Relaxed structures from a DFT study of a regular O atom near the interface of amorphous Al2O3 on ZnO(11-20)

They can include metastable forms and reference structures, such as a clean host or a free molecule. Learned potentials proposed many of the starting structures, and made any amorphous part.

A reaction's end (Al50HO139Zn64, charge +1), relaxed in r2SCAN:
254
Lattice="11.2082 0 0 0 10.4233 0 0 0 24.4161" pbc="T T T"
Zn 7.517 2.712 0.255
O 3.93 7.171 0.518
O 9.665 1.745 0.601
Zn 3.817 5.171 0.621
O 7.553 10.063 0.6
Zn 9.544 10.213 0.61
O 7.538 4.623 0.699
Zn 1.852 2.629 0.806
O 1.857 4.631 0.765
Zn 1.98 7.92 0.791
Zn 7.622 7.946 0.824
O 1.988 9.819 0.827
Zn 3.732 0.083 0.937
O 3.77 2.09 0.852
Zn 9.296 5.256 0.948
O 9.457 7.29 0.857
O 6.711 2.09 2.194
Zn 6.623 5.212 2.25
Zn 6.718 0.136 2.305
Zn 10.333 2.525 2.267
O 4.717 4.654 2.29
Zn 4.809 7.813 2.255
O 4.866 9.801 2.341
O 1.026 1.971 2.403
Zn 4.87 2.688 2.399
O 10.397 4.522 2.378
O 1.107 7.182 2.449
O 6.665 7.209 2.356
Zn 10.464 7.819 2.449
O 10.371 9.775 2.364
Zn 1.02 10.405 2.366
Zn 1.024 5.23 2.477
O 3.893 1.963 3.949
O 9.463 1.959 3.943
Zn 7.605 2.622 3.85
O 7.574 4.594 3.913
O 3.89 7.206 3.907
O 7.601 9.79 3.903
Zn 2.017 2.567 3.991
O 2.013 4.548 4.014
Zn 3.859 5.23 3.951
Zn 9.446 5.167 3.994
O 9.47 7.148 4.023
Zn 2.026 7.835 4.042
Zn 7.606 7.807 3.96
O 2.015 9.803 4.002
Zn 3.89 10.402 3.954
Zn 9.467 10.405 3.979
O 6.705 1.952 5.51
Zn 10.421 2.555 5.548
Zn 6.678 5.183 5.535
Zn 4.82 7.789 5.542
Zn 6.697 10.395 5.537
O 1.083 1.942 5.618
Zn 4.838 2.579 5.556
O 10.419 4.534 5.59
O 4.809 4.559 5.552
Zn 1.073 5.167 5.622
O 1.075 7.147 5.644
O 6.682 7.16 5.587
Zn 10.413 7.769 5.622
O 10.413 9.747 5.599
O 4.831 9.763 5.561
Zn 1.068 10.389 5.607
Zn 7.658 2.541 7.118
O 7.639 4.519 7.133
O 7.641 9.728 7.148
O 3.907 1.93 7.171
O 9.52 1.893 7.194
Zn 2.039 2.552 7.219
O 2.025 4.529 7.229
Zn 9.503 5.137 7.213
Zn 3.885 5.162 7.17
O 3.869 7.138 7.162
Zn 7.632 7.757 7.184
O 2.014 9.737 7.22
Zn 9.505 10.338 7.239
Zn 3.88 10.376 7.156
O 9.501 7.12 7.275
Zn 2.006 7.762 7.253
Zn 6.699 5.128 8.73
O 6.741 1.893 8.756
Zn 10.489 2.462 8.786
Zn 4.882 2.55 8.753
O 4.829 4.527 8.79
O 10.475 4.451 8.798
O 6.666 7.106 8.801
Zn 10.47 7.736 8.848
Zn 4.804 7.76 8.758
O 4.847 9.729 8.751
Zn 6.714 10.344 8.761
Zn 1.1 10.357 8.839
O 1.161 1.911 8.882
Zn 1.121 5.113 8.862
O 1.102 7.102 8.923
O 10.441 9.693 8.885
Zn 7.707 2.439 10.349
O 7.636 4.423 10.297
Zn 3.91 10.382 10.339
O 4.001 1.937 10.392
Zn 9.532 4.823 10.436
Zn 3.921 5.131 10.411
O 9.361 6.921 10.403
O 3.949 7.112 10.418
Zn 7.513 7.771 10.392
O 2.059 9.707 10.414
O 7.687 9.703 10.356
O 9.601 1.833 10.458
Zn 2.133 2.539 10.485
O 2.049 4.531 10.49
Zn 2.092 7.749 10.484
Zn 9.571 10.251 10.572
H 9.333 6.795 11.39
O 4.945 9.75 11.89
Zn 10.678 2.352 12.023
Zn 6.805 5.075 11.957
Zn 4.868 7.767 12.03
O 6.816 1.849 12.053
Zn 4.906 2.503 12.05
O 10.552 4.346 12.074
O 4.915 4.519 12.062
Zn 6.827 10.25 12.089
O 1.351 1.809 12.168
Zn 1.192 5.082 12.212
O 6.721 7.075 12.189
O 10.581 9.659 12.221
Zn 1.281 10.278 12.154
O 1.312 7.16 12.313
Zn 10.706 7.774 12.588
O 9.233 6.546 13.007
O 8.033 4.177 13.117
O 8.138 9.265 13.138
O 2.722 9.424 13.229
O 9.32 1.547 13.435
O 3.778 1.631 13.387
Al 7.782 2.488 13.432
O 2.496 4.199 13.393
O 3.847 6.797 13.429
Al 7.847 7.578 13.512
Al 4.207 10.349 13.487
Al 9.688 4.854 13.633
Al 4.049 5.031 13.578
Al 2.401 7.774 13.652
Al 2.225 2.419 13.805
Al 9.605 10.006 13.91
O 0.586 2.913 14.354
O 0.188 5.602 14.362
O 5.621 9.99 14.396
O 11.116 0.292 14.634
O 10.051 8.295 14.746
O 6.836 2.022 14.833
Al 10.417 1.989 14.856
O 4.934 4.232 14.854
O 9.526 3.742 15.071
O 1.458 8.16 15.153
Al 1.28 4.372 15.312
Al 0.068 7.081 15.294
O 7.577 7.326 15.268
Al 6.818 0.289 15.386
O 8.58 10.323 15.511
O 2.449 0.438 15.696
O 2.732 5.588 15.7
Al 1.024 9.911 15.738
O 2.522 3.024 15.772
Al 6.175 3.241 15.96
Al 9.01 7.865 16.221
Al 3.792 4.182 16.258
O 6.879 4.883 16.253
O 5.004 7.733 16.325
Al 6.347 6.563 16.399
O 10.108 1.845 16.604
O 10.303 6.711 16.684
Al 9.947 3.608 16.794
Al 3.186 1.536 16.876
O 4.663 2.702 16.924
O 0.341 4.41 16.871
Al 3.449 6.764 16.989
O 6.343 0.109 17.059
Al 9.454 0.201 17.108
O 11.101 9.748 17.212
O 7.287 2.779 17.365
O 4.529 5.381 17.477
Al 5.037 9.144 17.629
O 1.717 6.832 17.737
O 8.71 8.815 17.658
O 3.936 0.081 17.847
Al 7.419 4.618 17.933
Al 0.17 5.926 18.035
O 7.202 6.61 17.99
Al 7.024 1.292 18.241
O 9.191 4.469 18.165
O 2.151 1.621 18.435
O 3.873 7.914 18.4
O 8.671 0.75 18.63
O 2.77 4.167 18.889
Al 7.598 8.109 18.867
Al 11.108 9.046 18.88
Al 1.32 3.058 19.134
Al 4.495 4.514 19.054
O 6.15 9.128 19.135
Al 2.836 0.162 19.202
O 6.256 4.201 19.243
O 10.683 7.325 19.156
Al 2.361 7.673 19.16
O 1.636 9.267 19.308
O 10.858 2.397 19.373
O 0.384 4.757 19.427
Al 9.96 3.962 19.764
O 6.277 1.499 19.92
Al 9.678 1.274 20.107
O 10.381 9.962 20.204
O 8.634 2.792 20.316
Al 6.962 3.156 20.531
O 2.178 6.659 20.5
O 8.145 7.747 20.495
Al 5.728 10.274 20.451
Al 2.32 4.82 20.693
Al 9.785 6.977 20.676
O 3.921 10.317 20.657
O 4.184 4.745 20.8
O 1.763 3.05 20.897
O 9.47 5.244 20.923
O 6.871 4.398 21.82
O 11.031 7.66 21.786
O 6.642 9.666 21.838
O 1.378 0.17 22.039
O 10.133 1.181 21.984
Al 10.874 9.931 21.975
Al 5.278 5.095 22.121
O 5.45 6.856 22.145
Al 7.095 7.798 22.117
Al 1.641 1.975 22.227
Al 1.598 7.111 22.16
Al 3.137 10.123 22.343
O 1.819 5.288 22.38
Al 8.642 4.952 22.523
O 2.928 8.286 22.54
O 3.299 1.583 22.728
O 8.482 6.811 22.781
O 8.777 3.305 23.118
Al 10.111 2.272 23.386
Al 4.572 7.932 23.413
O 0.667 2.772 23.517
O 4.617 4.18 23.514
O 10.159 9.235 23.464
O 6.12 1.584 23.635
O 10.29 5.331 23.61
Al 10.219 7.376 23.574
O 4.512 9.819 23.581
Al 6.357 10.173 23.611
Al 4.549 2.404 23.68
Al 0.833 5.093 23.788
O 6.385 8.257 23.81
O 0.867 6.998 23.932

A reaction's end (Al50HO139Zn64, charge +1), relaxed in r2SCAN:
254
Lattice="11.2082 0 0 0 10.4233 0 0 0 24.4161" pbc="T T T"
Zn 7.515 2.717 0.255
O 3.933 7.175 0.52
O 9.687 1.748 0.593
Zn 3.822 5.175 0.619
O 7.56 10.068 0.594
Zn 9.553 10.218 0.602
O 7.543 4.629 0.698
Zn 1.863 2.633 0.801
O 1.863 4.63 0.758
Zn 1.981 7.922 0.778
Zn 7.629 7.95 0.822
O 1.993 9.822 0.816
Zn 3.737 0.086 0.938
O 3.78 2.094 0.852
Zn 9.301 5.261 0.948
O 9.463 7.293 0.851
O 6.723 2.097 2.191
Zn 6.728 0.141 2.302
Zn 10.345 2.531 2.261
O 4.727 4.661 2.287
Zn 6.633 5.221 2.252
Zn 4.819 7.819 2.255
O 4.876 9.808 2.339
O 1.038 1.975 2.397
Zn 4.882 2.695 2.397
O 10.407 4.528 2.374
O 1.119 7.19 2.444
O 6.676 7.217 2.359
Zn 10.475 7.826 2.439
O 10.38 9.781 2.356
Zn 1.029 10.41 2.36
Zn 1.035 5.238 2.469
Zn 7.615 2.633 3.85
O 9.474 1.969 3.937
O 7.585 4.605 3.917
O 3.908 7.215 3.911
O 7.612 9.8 3.901
O 3.907 1.974 3.95
Zn 2.03 2.577 3.984
O 2.026 4.557 4.006
Zn 3.873 5.238 3.952
Zn 9.458 5.177 3.99
O 9.484 7.158 4.011
Zn 2.044 7.845 4.031
Zn 7.619 7.816 3.964
O 2.029 9.813 3.993
Zn 3.904 10.412 3.955
Zn 9.478 10.415 3.97
O 6.717 1.966 5.512
Zn 10.435 2.565 5.54
Zn 6.692 5.196 5.543
Zn 4.836 7.801 5.548
Zn 6.71 10.409 5.536
O 1.098 1.954 5.612
Zn 4.849 2.592 5.559
O 10.437 4.544 5.582
O 4.823 4.573 5.555
Zn 1.092 5.179 5.617
O 1.101 7.159 5.636
O 6.699 7.173 5.596
Zn 10.439 7.785 5.602
O 4.844 9.775 5.562
O 10.429 9.763 5.588
Zn 1.086 10.401 5.601
Zn 7.665 2.555 7.123
O 7.647 4.535 7.148
O 3.923 1.943 7.176
O 9.53 1.915 7.186
Zn 2.054 2.562 7.214
O 2.049 4.54 7.222
Zn 3.91 5.176 7.179
Zn 9.513 5.151 7.196
O 9.512 7.131 7.233
O 3.911 7.154 7.184
Zn 2.041 7.775 7.242
Zn 7.648 7.778 7.195
O 2.035 9.751 7.212
O 7.651 9.75 7.15
Zn 3.901 10.387 7.163
Zn 9.518 10.359 7.226
O 6.758 1.918 8.772
Zn 10.493 2.499 8.78
Zn 4.892 2.558 8.764
O 4.855 4.539 8.803
O 10.483 4.485 8.794
Zn 1.136 5.134 8.845
Zn 6.722 5.156 8.751
Zn 10.461 7.735 8.82
Zn 4.868 7.772 8.779
O 4.861 9.743 8.764
Zn 1.104 10.365 8.826
Zn 6.729 10.362 8.77
O 1.16 1.922 8.868
O 1.123 7.119 8.894
O 6.736 7.133 8.851
O 10.449 9.71 8.865
O 7.675 4.503 10.34
Zn 3.901 10.377 10.349
O 3.993 1.935 10.392
O 9.597 1.865 10.439
Zn 7.726 2.511 10.351
Zn 9.578 4.987 10.419
Zn 3.917 5.134 10.41
O 3.98 7.113 10.422
Zn 7.678 7.747 10.434
Zn 2.13 7.753 10.445
O 2.046 9.711 10.413
O 7.699 9.7 10.352
Zn 2.122 2.534 10.479
O 2.047 4.529 10.48
O 9.547 7.025 10.478
Zn 9.565 10.301 10.535
Zn 10.619 7.736 11.939
O 4.928 9.739 11.908
O 6.803 1.866 12.031
Zn 10.648 2.361 12.021
Zn 6.758 5.037 12.005
Zn 6.805 10.264 12.038
Zn 4.881 2.486 12.062
O 10.523 4.363 12.09
O 4.879 4.509 12.08
Zn 4.884 7.749 12.053
O 1.323 1.811 12.159
Zn 1.171 5.079 12.189
H 8.867 6.229 12.214
O 1.251 7.142 12.245
O 6.747 7.054 12.246
O 10.534 9.645 12.2
Zn 1.232 10.275 12.154
O 8.039 4.157 13.148
O 9.168 6.502 13.096
O 8.067 9.288 13.15
O 2.675 9.417 13.215
O 9.312 1.542 13.419
O 3.743 1.616 13.388
Al 7.767 2.46 13.431
O 2.446 4.198 13.406
O 3.77 6.792 13.409
Al 4.168 10.328 13.502
Al 4 5.033 13.59
Al 7.779 7.639 13.622
Al 2.308 7.769 13.596
Al 9.72 4.736 13.716
Al 2.19 2.411 13.796
Al 9.578 9.929 13.911
O 0.545 2.879 14.365
O 0.124 5.552 14.38
O 5.563 9.969 14.436
O 11.086 0.225 14.621
O 6.784 2.011 14.811
O 9.849 8.233 14.778
Al 10.389 1.918 14.871
O 4.91 4.246 14.86
O 9.497 3.664 15.138
O 1.349 8.13 15.093
Al 11.147 7.084 15.21
Al 1.26 4.349 15.321
O 7.468 7.285 15.326
Al 6.788 0.282 15.384
O 8.553 10.38 15.5
O 2.425 0.391 15.705
O 2.703 5.559 15.725
Al 0.997 9.868 15.737
O 2.511 2.992 15.753
Al 6.158 3.221 15.96
Al 3.769 4.165 16.263
O 6.871 4.847 16.264
O 4.942 7.727 16.321
Al 8.914 7.733 16.302
Al 6.232 6.492 16.454
O 10.154 1.776 16.633
O 10.285 6.653 16.675
Al 9.977 3.527 16.845
Al 3.167 1.511 16.864
O 4.647 2.696 16.925
O 0.354 4.359 16.901
Al 3.416 6.764 16.991
O 6.326 0.089 17.063
Al 9.432 0.145 17.102
O 11.087 9.699 17.21
O 7.284 2.74 17.357
O 4.566 5.403 17.451
Al 5.018 9.135 17.626
O 1.709 6.843 17.746
O 8.679 8.802 17.658
O 3.921 0.071 17.849
Al 7.436 4.564 17.923
Al 0.17 5.917 18.024
O 7.212 6.602 17.979
Al 7.02 1.261 18.243
O 9.199 4.436 18.173
O 2.144 1.619 18.424
O 3.877 7.896 18.422
O 8.668 0.727 18.632
O 2.781 4.179 18.842
Al 7.574 8.102 18.878
Al 11.109 9.033 18.883
Al 4.505 4.52 19.038
Al 1.324 3.067 19.105
O 10.667 7.316 19.148
O 6.133 9.121 19.141
Al 2.828 0.167 19.207
O 6.26 4.186 19.231
Al 2.361 7.678 19.171
O 1.633 9.269 19.316
O 10.859 2.403 19.364
O 0.396 4.763 19.437
Al 9.966 3.96 19.778
O 6.275 1.489 19.921
Al 9.68 1.269 20.095
O 10.384 9.958 20.204
O 8.635 2.783 20.315
Al 6.961 3.146 20.53
O 2.173 6.662 20.504
O 8.136 7.74 20.499
Al 5.718 10.27 20.456
Al 2.31 4.827 20.675
Al 9.779 6.973 20.674
O 3.913 10.322 20.661
O 4.18 4.754 20.779
O 1.783 3.049 20.867
O 9.466 5.239 20.927
O 6.864 4.396 21.811
O 11.027 7.646 21.783
O 6.639 9.664 21.839
O 1.377 0.183 22.037
O 10.139 1.19 21.977
Al 10.877 9.941 21.973
Al 5.27 5.096 22.109
O 5.446 6.857 22.146
Al 7.091 7.797 22.122
Al 1.646 1.99 22.212
Al 1.594 7.103 22.165
Al 3.131 10.127 22.349
O 1.817 5.278 22.37
Al 8.635 4.951 22.528
O 2.922 8.287 22.544
O 3.296 1.591 22.73
O 8.477 6.808 22.784
O 8.766 3.3 23.114
Al 10.112 2.281 23.377
Al 4.569 7.935 23.414
O 0.668 2.806 23.497
O 4.614 4.184 23.504
O 10.167 9.234 23.457
O 6.121 1.586 23.632
O 10.286 5.323 23.605
Al 10.223 7.372 23.569
O 4.512 9.823 23.578
Al 6.357 10.175 23.61
Al 4.551 2.408 23.677
Al 0.83 5.064 23.775
O 6.383 8.259 23.813
O 0.866 6.985 23.93

A reaction's end (Al50HO139Zn64, charge +1), relaxed in r2SCAN:
254
Lattice="11.2082 0 0 0 10.4233 0 0 0 24.4161" pbc="T T T"
Zn 7.511 2.714 0.254
O 3.932 7.173 0.524
O 9.682 1.74 0.598
Zn 3.818 5.173 0.618
O 7.557 10.063 0.598
Zn 9.55 10.211 0.598
O 7.535 4.623 0.705
Zn 1.858 2.628 0.803
O 1.862 4.627 0.762
Zn 1.98 7.923 0.775
Zn 7.628 7.945 0.824
O 1.989 9.823 0.821
Zn 3.734 0.084 0.935
O 3.775 2.091 0.855
Zn 9.294 5.256 0.936
O 9.462 7.288 0.852
O 6.717 2.099 2.196
Zn 6.722 0.144 2.301
Zn 10.339 2.532 2.259
O 4.72 4.664 2.291
Zn 6.623 5.227 2.251
Zn 4.815 7.824 2.255
O 4.87 9.812 2.342
O 1.032 1.98 2.405
Zn 4.875 2.698 2.398
O 10.405 4.529 2.361
O 1.117 7.193 2.445
O 6.672 7.221 2.365
Zn 10.475 7.829 2.433
O 10.376 9.783 2.356
Zn 1.025 10.415 2.361
Zn 1.032 5.241 2.467
O 9.464 1.979 3.937
Zn 7.605 2.641 3.853
O 7.574 4.615 3.922
O 3.905 7.225 3.916
O 7.603 9.813 3.908
Zn 3.899 0 3.954
Zn 9.469 0.003 3.961
O 3.901 1.985 3.956
Zn 2.024 2.586 3.989
O 2.022 4.567 4.009
Zn 3.867 5.249 3.95
Zn 9.445 5.192 3.955
O 9.476 7.17 4.009
Zn 7.611 7.83 3.969
Zn 2.042 7.857 4.028
O 2.023 9.825 3.997
Zn 6.703 0.004 5.542
O 6.708 1.986 5.521
Zn 10.431 2.573 5.536
O 10.439 4.554 5.538
Zn 6.672 5.221 5.533
Zn 4.833 7.819 5.55
O 1.092 1.969 5.62
Zn 4.837 2.606 5.566
O 4.807 4.588 5.564
Zn 1.088 5.205 5.61
O 1.092 7.183 5.636
O 6.698 7.195 5.608
Zn 10.431 7.813 5.591
O 4.839 9.791 5.563
O 10.418 9.79 5.589
Zn 1.081 10.416 5.603
Zn 7.648 2.588 7.131
Zn 9.506 5.174 7.101
O 3.904 1.958 7.18
O 9.522 1.977 7.2
Zn 2.036 2.585 7.228
O 2.002 4.563 7.234
O 7.631 4.574 7.152
Zn 3.859 5.195 7.17
O 3.907 7.17 7.184
O 9.509 7.15 7.23
Zn 2.042 7.8 7.24
Zn 7.64 7.804 7.215
O 2.028 9.775 7.215
O 7.646 9.776 7.16
Zn 3.896 10.402 7.164
Zn 9.501 10.422 7.212
Zn 6.599 5.169 8.703
Zn 1.125 0.001 8.833
O 6.746 1.951 8.778
Zn 10.466 2.529 8.825
Zn 4.868 2.555 8.777
O 4.776 4.536 8.799
O 10.434 4.531 8.788
Zn 4.846 7.787 8.795
Zn 10.511 7.869 8.755
O 4.858 9.756 8.761
O 10.457 9.814 8.841
Zn 6.72 10.393 8.78
O 1.144 1.979 8.894
Zn 1.109 5.155 8.874
O 1.117 7.137 8.88
O 6.727 7.142 8.87
Zn 9.191 5.451 9.879
O 7.612 4.497 10.284
O 3.984 1.939 10.409
Zn 7.73 2.494 10.373
Zn 3.901 5.133 10.446
O 3.951 7.111 10.422
O 9.519 7.237 10.375
O 2.054 9.709 10.396
O 7.677 9.763 10.37
Zn 3.906 10.379 10.36
O 9.604 1.866 10.482
Zn 2.116 2.544 10.524
O 2.013 4.542 10.51
Zn 2.091 7.75 10.464
Zn 7.6 7.825 10.496
Zn 9.568 10.259 10.554
H 10.046 4.283 11.457
O 4.933 9.719 11.9
O 6.805 1.838 12.04
Zn 6.824 5.076 12.014
Zn 10.686 2.118 12.091
Zn 4.894 2.482 12.077
O 4.92 4.504 12.075
Zn 10.461 7.605 12.082
Zn 4.864 7.732 12.061
Zn 6.81 10.231 12.117
O 1.365 1.735 12.188
O 10.614 4.185 12.231
O 6.726 7.056 12.225
O 10.545 9.595 12.2
Zn 1.238 10.188 12.155
Zn 1.24 5.115 12.261
O 1.216 7.144 12.252
O 8.056 4.106 13.109
O 9.225 6.454 13.141
O 8.11 9.214 13.144
O 2.701 9.379 13.215
O 9.307 1.5 13.447
O 3.776 1.59 13.404
Al 7.768 2.43 13.434
O 2.493 4.133 13.395
O 3.757 6.749 13.399
Al 4.186 10.303 13.497
Al 4.029 4.995 13.589
Al 7.869 7.526 13.568
Al 2.307 7.739 13.602
Al 2.215 2.356 13.838
Al 9.647 4.812 13.751
Al 9.594 9.9 13.926
O 0.573 2.842 14.39
O 0.194 5.517 14.37
O 5.601 9.956 14.406
O 11.098 0.228 14.623
O 6.802 1.992 14.826
O 9.93 8.277 14.826
Al 10.396 1.914 14.888
O 4.932 4.214 14.864
O 9.504 3.675 15.138
O 1.378 8.107 15.107
Al 11.168 7.053 15.191
Al 1.27 4.316 15.342
O 7.514 7.278 15.31
Al 6.8 0.26 15.393
O 8.557 10.353 15.512
O 2.426 0.389 15.69
O 2.721 5.53 15.724
Al 1 9.849 15.733
O 2.53 2.972 15.773
Al 6.173 3.206 15.968
Al 3.791 4.144 16.269
O 6.88 4.841 16.264
O 4.964 7.705 16.322
Al 8.956 7.75 16.281
Al 6.285 6.504 16.428
O 10.135 1.775 16.64
O 10.298 6.624 16.657
Al 9.964 3.528 16.849
Al 3.175 1.492 16.868
O 4.663 2.669 16.933
O 0.358 4.332 16.916
Al 3.431 6.734 16.991
O 6.325 0.075 17.068
Al 9.437 0.136 17.109
O 11.098 9.703 17.219
O 7.294 2.738 17.368
O 4.559 5.37 17.466
Al 5.023 9.112 17.631
O 1.72 6.815 17.745
O 8.695 8.782 17.665
O 3.917 0.044 17.844
Al 7.429 4.575 17.933
Al 0.175 5.9 18.019
O 7.205 6.585 17.991
Al 7.02 1.254 18.244
O 9.195 4.436 18.182
O 2.149 1.602 18.43
O 3.883 7.875 18.418
O 8.664 0.711 18.639
O 2.777 4.159 18.863
Al 7.582 8.086 18.878
Al 11.116 9.024 18.884
Al 4.501 4.501 19.049
Al 1.321 3.051 19.108
O 10.675 7.305 19.141
O 6.138 9.105 19.145
Al 2.83 0.148 19.207
O 6.259 4.175 19.241
Al 2.366 7.656 19.166
O 1.64 9.247 19.32
O 10.856 2.39 19.364
O 0.393 4.753 19.443
Al 9.965 3.95 19.78
O 6.276 1.477 19.924
Al 9.679 1.258 20.097
O 10.39 9.948 20.206
O 8.637 2.773 20.324
Al 6.962 3.134 20.533
O 2.178 6.648 20.506
O 8.143 7.729 20.502
Al 5.723 10.257 20.455
Al 2.307 4.811 20.679
Al 9.788 6.961 20.665
O 3.917 10.309 20.662
O 4.178 4.737 20.791
O 1.77 3.035 20.876
O 9.464 5.232 20.928
O 6.865 4.384 21.817
O 11.027 7.633 21.783
O 6.641 9.654 21.843
O 1.379 0.169 22.041
O 10.139 1.18 21.982
Al 10.877 9.932 21.974
Al 5.272 5.086 22.114
O 5.448 6.847 22.15
Al 7.094 7.787 22.124
Al 1.644 1.975 22.219
Al 1.597 7.094 22.162
Al 3.134 10.117 22.347
O 1.818 5.269 22.375
Al 8.632 4.943 22.524
O 2.924 8.277 22.547
O 3.296 1.581 22.733
O 8.471 6.796 22.793
O 8.77 3.298 23.124
Al 10.112 2.272 23.382
Al 4.57 7.927 23.415
O 0.668 2.786 23.507
O 4.616 4.177 23.512
O 10.164 9.224 23.456
O 6.119 1.579 23.637
O 10.289 5.32 23.605
Al 10.22 7.363 23.566
O 4.511 9.815 23.581
Al 6.356 10.167 23.612
Al 4.549 2.401 23.679
Al 0.831 5.067 23.781
O 6.382 8.252 23.817
O 0.867 6.983 23.931
